Relaxed point defects in CdZnS2 (P-4m2)

Each is one defect in a periodic cell, named by the atoms that it adds and removes. Nearby atoms may have rearranged, and its site needn't be the most stable one. Unless it was free, the lattice is the bulk crystal's, which may come from another functional.

Ga in place of one Cd atom (Cd11GaS24Zn12, charge +1), relaxed in r2SCAN:
48
Lattice="-3.9553 -7.9106 -5.7039 3.9553 -7.9106 5.7039 -7.9106 3.9553 5.7039" pbc="T T T"
Zn -5.955 -5.979 -2.865
S -1.99 -11.814 -1.582
S -5.904 -7.923 -1.577
S -1.979 -7.909 -1.559
S -5.93 -3.993 -1.604
S -1.989 -4.011 -1.604
Cd -3.961 -11.835 0.014
Cd -7.887 -7.925 0.008
Cd -3.95 -7.934 0.043
Ga -11.853 -3.952 0.005
Cd -7.883 -3.97 0.005
Cd -3.962 -3.983 -0.004
S -0.011 -13.993 1.423
S 0.02 -1.828 1.415
S -3.975 -9.904 1.645
S 0.038 -9.887 1.627
S -7.882 -5.941 1.575
S -3.927 -5.939 1.592
S 0.058 -5.93 1.617
S -7.892 -1.984 1.56
S -3.953 -1.99 1.563
Zn -9.851 -5.883 2.828
Zn -9.867 -2.032 2.813
Zn -1.979 -1.942 2.815
Zn -5.95 -9.858 2.913
Zn -1.966 -9.889 2.873
Zn -5.905 -5.934 2.863
Zn -1.946 -5.919 2.856
Zn -5.927 -1.989 2.852
S -1.921 -7.902 4.134
S -5.919 -3.958 4.132
S -1.937 -3.911 4.091
S -5.917 -0.012 4.141
S -5.911 -7.892 4.171
S -6.077 -11.868 4.295
S 2.14 -7.903 4.293
Cd -7.911 -7.878 5.7
Cd -3.907 -7.895 5.713
Cd -7.888 -3.956 5.721
Cd -3.918 -3.939 5.678
Cd -7.912 -0.032 5.685
Cd 0.01 -7.886 5.755
S -3.942 -5.905 7.29
S -0.035 -5.894 7.318
S -3.924 -1.99 7.305
Zn -5.881 -5.956 8.591
Zn -2.014 -5.949 8.598
Zn -5.87 -1.946 8.597

Ga in place of one Cd atom (Cd11GaS24Zn12, charge -1), relaxed in r2SCAN:
48
Lattice="-3.9553 -7.9106 -5.7039 3.9553 -7.9106 5.7039 -7.9106 3.9553 5.7039" pbc="T T T"
Zn -1.99 -9.909 -2.837
Zn -6.016 -5.895 -2.832
Zn -2.001 -5.869 -2.845
S -1.968 -11.896 -1.586
S -5.968 -7.901 -1.577
S -1.965 -7.883 -1.567
S -1.994 -3.921 -1.554
S -5.996 -3.923 -1.535
Cd -3.965 -7.885 -0.035
Cd 0.003 -7.905 0.025
Cd -8.045 -3.953 -0.024
Cd -3.987 -3.942 0.002
Cd -0.014 -3.9 0.02
Ga -10.762 -3.935 0.768
S -3.93 -9.868 1.528
S -0.09 -13.806 1.638
S 0.018 -9.905 1.573
S -7.892 -5.95 1.597
S -3.951 -5.93 1.577
S 0.016 -5.916 1.585
S -7.908 -1.952 1.588
S -4 -1.959 1.574
S -0.082 -1.976 1.639
Zn -5.945 -9.92 2.758
Zn -1.968 -9.888 2.834
Zn -1.964 -5.94 2.846
Zn 1.983 -9.798 2.907
Zn -5.927 -5.955 2.86
Zn 1.996 -6.043 2.906
Zn -2.055 -1.994 2.871
Zn -5.957 -1.948 2.86
S -5.988 -11.885 3.927
S -5.924 -7.955 4.099
S -1.924 -7.921 4.118
S -5.949 -3.956 4.115
S -5.966 0.038 4.122
S 2.213 -7.92 4.218
S -2.002 -3.974 4.15
Cd 0.17 -7.938 5.61
Cd -7.897 -7.95 5.691
Cd -3.929 -7.945 5.654
Cd -3.986 -3.974 5.714
Cd 0.011 -3.97 5.696
Cd -3.993 0.023 5.692
S -4.014 -5.98 7.227
S -0.01 -5.979 7.225
S -3.991 -1.965 7.229
Zn -2.013 -5.934 8.452
